Relaxed structures: amorphous Fe68B23Cr9

A learned potential made each cell by melting and quenching, and DFT then relaxed it at 0 K.

A cell of the glass, with its volume free (B22Cr9Fe66), relaxed in r2SCAN:
97
Lattice="10.0633 0 0 0 10.0633 0 0 0 10.0633" pbc="T T T"
B 7.254 1.488 0.118
B 4.138 6.643 0.244
Fe 1.636 7.181 0.56
Fe 1.263 2.168 0.764
Fe 0.397 4.622 0.842
Fe 7.833 7.8 0.758
Fe 1.392 9.848 0.775
Fe 8.853 0.283 0.864
Fe 3.828 8.646 0.91
Fe 5.417 5.167 0.963
Fe 6.3 9.922 0.996
B 9.662 6.757 1.127
Fe 3.701 1.2 1.181
Fe 8.067 5.191 1.158
Fe 8.756 2.817 1.425
Cr 5.853 2.554 1.542
B 2.08 4.894 1.927
Fe 3.545 3.522 2.018
Fe 3.304 6.409 2.094
Fe 5.702 7.584 2.122
Fe 10.004 8.503 2.293
B 6.574 5.848 2.514
Cr 2.443 9.288 2.733
Fe 0.148 0.957 2.772
B 9.282 4.493 2.817
Fe 0.7 6.043 2.781
Fe 4.934 0.011 2.939
Fe 7.397 1.419 2.948
Fe 1.212 3.359 3.03
Fe 8.452 6.574 3.006
Fe 7.185 4.075 3.199
Cr 7.579 9.063 3.182
Fe 2.535 1.454 3.521
Fe 4.847 5.072 3.489
Fe 5.302 2.626 3.898
Fe 4.117 7.563 3.915
Fe 9.182 2.862 4.07
Fe 1.677 7.667 4.061
B 3.277 3.3 4.212
B 0.233 4.729 4.239
B 5.771 8.753 4.313
Fe 2.581 5.256 4.381
Fe 6.588 6.641 4.546
B 0.656 1.802 4.741
Fe 8.824 0.476 4.774
Fe 9.32 7.924 4.772
Fe 1.095 9.887 4.936
B 6.112 4.398 5.024
B 3.802 1.812 5.106
Fe 3.696 9.771 5.095
Fe 6.057 0.679 5.151
Fe 8.402 5.01 5.156
Fe 7.318 2.683 5.45
Fe 0.672 6.142 5.612
B 5.1 7.99 5.704
Fe 0.889 3.705 5.906
Fe 4.656 5.905 5.889
B 0.98 8.114 6.002
Cr 7.207 8.7 6.019
Cr 4.31 3.617 6.068
Fe 2.98 7.458 6.125
B 7.751 0.615 6.52
Fe 2.027 1.67 6.452
Fe 9.486 1.855 6.669
Fe 8.577 6.578 6.908
Fe 4.302 1.449 7.071
Fe 6.455 4.544 7.051
Fe 2.148 9.439 7.117
Cr 9.445 9.207 7.169
Fe 2.493 5.189 7.263
Cr 6.155 7.019 7.292
B 0.258 5.276 7.359
Cr 5.075 9.411 7.425
Fe 6.757 1.983 7.631
Fe 8.64 4.016 7.571
Fe 1.108 7.191 7.865
B 5.075 3.207 8.157
Fe 0.756 3.554 8.501
B 7.937 7.77 8.531
Fe 4.691 5.227 8.622
Fe 3.458 7.567 8.565
Fe 0.838 0.885 8.676
Fe 3.019 2.789 8.674
Fe 7.336 9.784 8.791
Fe 3.114 0.305 9.079
Fe 8.899 2.01 9.094
Cr 7.279 5.732 9.081
B 1.716 8.805 9.096
Fe 9.593 6.008 9.215
Fe 5.295 1.485 9.391
Fe 6.788 3.491 9.532
Fe 5.776 7.676 9.544
B 8.867 4.024 9.634
Fe 9.73 8.492 9.61
B 4.945 9.586 9.596
B 4.559 3.466 9.975
Fe 2.732 4.934 9.965

A cell of the glass, with its volume free (B24Cr9Fe70), relaxed in r2SCAN:
103
Lattice="10.2358 0 0 0 10.2358 0 0 0 10.2358" pbc="T T T"
B 4.915 2.623 0.016
Fe 5.702 8.798 0.111
Fe 7.023 2.674 0.261
Cr 7.423 0.135 0.429
Fe 1.722 7.419 0.885
B 8.156 6.123 0.997
Fe 6.139 6.587 0.971
B 1.089 0.812 1.145
Cr 9.131 4.258 1.111
Fe 9.645 9.743 1.099
Cr 1.173 2.989 1.207
Fe 9.104 1.911 1.26
B 6.993 4.627 1.279
Fe 3.475 3.582 1.351
Fe 3.761 9.515 1.387
B 5.594 3.377 1.514
Fe 5.308 1.267 1.58
Fe 3.592 6.11 1.626
Fe 9.778 7.113 2.018
Fe 7.602 8.196 2.006
B 6.085 9.698 2.231
Fe 1.405 5.208 2.304
Fe 2.872 1.157 2.541
B 2.993 7.917 2.462
Fe 5.434 5.032 2.711
Fe 1.193 9.367 2.664
Fe 7.835 0.555 2.841
Fe 5.14 7.988 2.761
Fe 7.233 3.014 2.887
B 9.143 9.183 2.949
Fe 0.355 1.394 3.027
Fe 8.039 5.511 3.047
B 3.407 4.691 3.237
Fe 4.715 2.812 3.44
Fe 9.941 3.784 3.403
Fe 2.203 3.06 3.704
Fe 1.491 7.269 3.728
B 8.825 1.933 3.942
B 10.205 5.812 4.018
Fe 3.211 9.275 3.978
Fe 5.327 0.518 4.148
Fe 3.716 6.623 4.097
Fe 7.269 8.981 4.241
Fe 9.321 7.735 4.345
Fe 6.295 6.542 4.387
B 6.55 4.464 4.469
Fe 9.699 10.194 4.671
Fe 1.937 5.119 4.851
B 0.992 8.866 5.005
Fe 1.97 0.792 5.054
Fe 8.195 3.435 5.095
Fe 4.466 4.49 5.155
Fe 5.033 8.524 5.249
Fe 8.5 5.698 5.348
Fe 10.175 2.095 5.545
Fe 6.051 2.708 5.607
B 1.785 3.116 5.693
Fe 7.843 0.965 5.902
B 3.883 10.217 5.878
Fe 3.661 2.28 6.093
Fe 0.685 6.875 6.066
B 6.709 9.488 6.118
Fe 2.648 8.47 6.173
Fe 0.141 4.449 6.275
Cr 4.511 6.467 6.48
Fe 6.916 7.474 6.493
Fe 8.988 8.772 6.538
Fe 6.559 4.939 6.74
Fe 5.543 0.801 6.865
Fe 0.885 9.938 7.054
Fe 2.412 4.468 7.246
B 9.558 1.069 7.345
Fe 8.645 3.21 7.448
Fe 1.374 2.231 7.493
Fe 3.114 0.55 7.745
Cr 8.834 6.234 7.692
Cr 4.744 8.797 7.734
Fe 2.657 6.756 7.871
B 0.844 5.758 8.042
Fe 6.089 2.981 8.157
Cr 7.038 9.264 8.245
Fe 0.643 7.84 8.34
B 2.604 8.787 8.292
B 4.123 5.362 8.47
Fe 7.833 1.336 8.597
Fe 6.065 6.65 8.648
Fe 3.766 3.191 8.652
Fe 0.167 4.075 8.938
Fe 9.325 9.664 8.876
Fe 5.278 0.797 9.296
Cr 0.235 1.496 9.432
B 1.893 3.087 9.381
Fe 7.673 4.939 9.417
B 3.691 9.583 9.485
B 8.83 2.995 9.623
Fe 2.334 5.179 9.81
Fe 3.877 7.326 9.794
Fe 8.164 7.714 9.892
Cr 1.564 9.611 9.91
Fe 10.097 6.114 10.033
Fe 5.174 4.737 10.089
Fe 2.975 1.433 10.206
B 10.196 8.19 10.216

A cell of the glass, with its volume free (B22Cr9Fe66), relaxed in r2SCAN:
97
Lattice="10.0432 0 0 0 10.0432 0 0 0 10.0432" pbc="T T T"
Fe 4.389 0.37 0.019
Fe 8.367 5.778 0.061
Fe 6.666 3.399 0.217
B 2.231 4.696 0.227
Cr 0.509 0.137 0.308
Fe 1.241 2.892 0.276
Fe 3.917 3.508 0.413
Fe 5.686 5.63 0.412
Fe 8.213 1.27 0.557
Fe 5.14 7.968 0.776
Fe 2.809 8.726 0.858
Fe 0.477 5.068 1.179
Cr 2.732 1.384 1.514
Fe 8.68 3.469 1.639
Fe 3.142 5.99 1.643
Fe 5.392 1.979 1.687
Fe 6.488 9.794 1.669
B 7.032 4.912 1.869
Fe 7.218 7.204 1.854
Cr 9.773 7.314 1.92
Fe 8.799 9.436 2.275
Fe 0.298 1.798 2.356
Fe 2.423 3.748 2.384
Fe 4.954 4.437 2.398
B 5.108 6.523 2.369
B 1.947 7.574 2.354
B 3.84 7.789 2.388
Fe 1.209 9.531 2.466
Fe 4.208 9.994 2.672
Fe 7.816 1.431 2.923
B 0.374 4.062 2.97
Fe 8.704 5.431 2.971
Fe 6.757 3.362 3.42
Fe 1.51 5.876 3.513
B 5.765 1.259 3.582
Fe 5.503 8.167 3.631
Fe 4.103 2.599 3.888
Fe 6.461 5.987 4.012
Fe 2.942 8.416 4.073
Fe 2.183 0.921 4.186
Fe 9.284 2.997 4.205
Fe 3.87 5.714 4.196
Fe 0.601 8.071 4.202
Fe 9.579 0.301 4.271
Cr 8.245 7.904 4.345
Fe 6.979 10.023 4.575
Fe 1.679 3.437 4.657
B 5.385 4.242 4.724
Fe 4.585 0.124 5.105
Cr 9.776 5.466 5.054
Fe 7.644 4.269 5.418
B 1.97 7.115 5.441
Fe 8.025 1.799 5.78
Fe 5.738 2.399 5.834
B 7.807 6.427 5.878
Fe 4.058 7.423 5.927
B 0.042 9.214 5.901
Fe 0.539 1.3 6.068
Fe 3.835 3.93 6.125
Fe 6.311 8.242 6.107
Fe 2.094 9.274 6.159
Fe 3.136 1.569 6.44
Fe 5.907 5.539 6.436
Fe 1.934 5.368 6.458
Fe 0.022 7.262 6.539
B 6.271 0.352 6.654
B 1.829 3.13 6.653
Cr 9.896 3.603 6.745
Fe 8.322 9.662 6.86
B 3.803 5.737 7.316
Fe 4.35 9.438 7.362
Fe 8.736 5.454 7.507
B 9.085 1.864 7.553
Fe 7.29 3.627 7.746
Fe 2.454 7.484 7.781
Fe 7.742 7.493 7.82
Fe 0.301 9.075 8.029
Fe 7.233 1.387 8.238
Fe 4.882 1.873 8.242
Fe 5.187 7.11 8.207
Cr 1.045 1.756 8.282
Fe 2.656 3.727 8.364
Cr 5.071 4.355 8.42
B 6.811 5.72 8.589
B 9.617 7.099 8.612
B 9.136 0.635 8.77
Fe 0.794 5.332 8.778
Fe 6.257 9.313 8.809
Fe 2.454 9.92 8.759
Fe 9.187 3.312 9.234
B 3.96 8.469 9.175
B 2.972 1.857 9.332
Fe 3.419 6.085 9.397
B 6.791 7.288 9.676
Cr 8.559 8.648 9.916
B 6.236 1.196 9.986
Fe 1.058 7.495 9.975

A cell of the glass, with its volume free (B24Cr9Fe70), relaxed in r2SCAN:
103
Lattice="10.2234 0 0 0 10.2234 0 0 0 10.2234" pbc="T T T"
Fe 1.581 5.333 0.076
B 8.409 8.45 0.183
Fe 0.203 9.188 0.193
B 3.798 5.782 0.334
Fe 7.753 0.333 0.536
B 7.098 4.171 0.463
Fe 7.755 6.268 0.639
Fe 3.247 1.514 0.734
Fe 5.083 0.019 0.884
Cr 1.365 3.039 1.072
Fe 9.208 4.291 1.09
Fe 10.04 6.982 1.114
Fe 6.542 8.474 1.192
Fe 2.67 9.425 1.209
Cr 5.086 3.898 1.618
Fe 2.45 7.107 1.608
B 9.47 2.135 1.658
B 4.488 8.498 1.79
Fe 7.322 2.55 1.925
B 5.092 1.734 1.97
Fe 5.078 6.484 2.006
Fe 0.864 0.643 2.119
Fe 3.026 4.832 2.063
B 0.853 8.669 2.147
Cr 8.898 9.215 2.321
Fe 0.739 5.1 2.494
B 8.958 5.681 2.63
Fe 6.921 4.941 2.73
Fe 6.635 0.451 2.823
Fe 3.221 2.562 3.025
Fe 7.661 7.271 2.983
Fe 3.84 0.3 3.268
Fe 0.751 2.828 3.35
B 1.915 9.417 3.329
Fe 0.169 7.129 3.458
Fe 3.527 8.144 3.546
Fe 9.163 1.22 3.594
Fe 8.752 3.684 3.702
Cr 5.716 8.647 3.707
Fe 5.681 2.575 3.797
B 2.197 4.253 3.889
Fe 2.401 6.285 3.977
Fe 4.28 4.579 4.254
Fe 5.757 6.352 4.497
Fe 0.099 9.302 4.482
Fe 1.476 0.94 4.595
B 8.858 7.955 4.602
Fe 7.763 9.715 4.726
Fe 8.403 5.919 4.811
Fe 0.437 4.697 4.921
B 7.208 7.683 5.093
Fe 5.527 0.528 5.174
Fe 7.681 2.074 5.319
Fe 6.631 4.227 5.256
Fe 2.201 8.495 5.415
B 4.203 9.101 5.37
B 10.134 2.569 5.501
Fe 2.306 2.932 5.451
Fe 0.292 6.951 5.823
Fe 4.087 7.032 6.025
Fe 9.551 0.494 6.116
Fe 2.453 5.242 6.067
Fe 4.711 2.67 6.204
Fe 3.314 0.579 6.317
B 1.351 10.097 6.335
Fe 8.861 4.234 6.487
Fe 5.896 8.579 6.515
B 0.735 3.71 6.79
Cr 8.482 8.321 6.751
Fe 4.851 4.962 6.909
Cr 6.851 6.157 6.868
Fe 7.148 0.409 6.967
B 2.101 7.138 7.137
B 8.963 6.216 7.167
Cr 1.105 1.62 7.399
Fe 0.652 8.687 7.522
Fe 8.924 2.181 7.671
Fe 6.697 3.194 7.712
Fe 2.636 3.61 7.797
Cr 0.666 5.653 7.834
Fe 3.67 8.712 7.761
B 5.126 6.991 7.979
B 4.747 3.452 8.358
Fe 3.322 6 8.447
Fe 3.993 1.459 8.525
Fe 8.887 10.036 8.654
B 7.224 1.282 8.813
Fe 8.168 4.855 8.815
Cr 1.86 0.038 8.891
Fe 9.344 7.374 8.935
Fe 5.792 9.925 8.851
Fe 0.299 3.587 8.978
Fe 6.889 7.715 8.971
B 2.03 2.237 9.266
Fe 5.64 5.228 9.431
Fe 1.884 7.661 9.396
B 3.779 9.77 9.593
B 9.833 5.55 9.76
Fe 0.15 1.385 9.982
Fe 5.769 2.404 10.023
Fe 8.291 2.534 9.958
Fe 3.454 3.788 9.953
Fe 4.509 7.743 9.998
